Relaxed crystal structures

ThMgC (P4/nmm), relaxed in vdW-DF3-opt2:
{"group": "P4/nmm", "origin": 2, "cell": {"a": 3.783, "c": 8.389}, "sites": [["Th", "2c", 0.25, 0.25, 0.1504], ["Mg", "2c", 0.25, 0.25, 0.591], ["C", "2c", 0.25, 0.25, 0.8622]]}

PtIrTe3 (R-3m), relaxed in vdW-DF3-opt2:
{"group": "R-3m", "cell": {"a": 3.973, "c": 52.322}, "sites": [["Pt", "6c", 0, 0, 0.1527], ["Ir", "6c", 0, 0, 0.0514], ["Te", "6c", 0, 0, 0.2561], ["Te", "6c", 0, 0, 0.3584], ["Te", "6c", 0, 0, 0.4618]]}

Ba2Hg (I4/mmm), relaxed in vdW-DF3-opt2:
{"group": "I4/mmm", "cell": {"a": 4.176, "c": 14.852}, "sites": [["Ba", "4e", 0, 0, 0.3694], ["Hg", "2a", 0, 0, 0]]}

TiSe3 (P21/m), relaxed in vdW-DF3-opt2:
{"group": "P2_1/m", "cell": {"a": 5.27, "b": 3.509, "c": 9.162, "beta": 96.48}, "sites": [["Ti", "2e", 0.2183, 0.25, 0.3383], ["Se", "2e", 0.0441, 0.25, 0.8262], ["Se", "2e", 0.5893, 0.25, 0.8307], ["Se", "2e", 0.7392, 0.25, 0.4486]]}
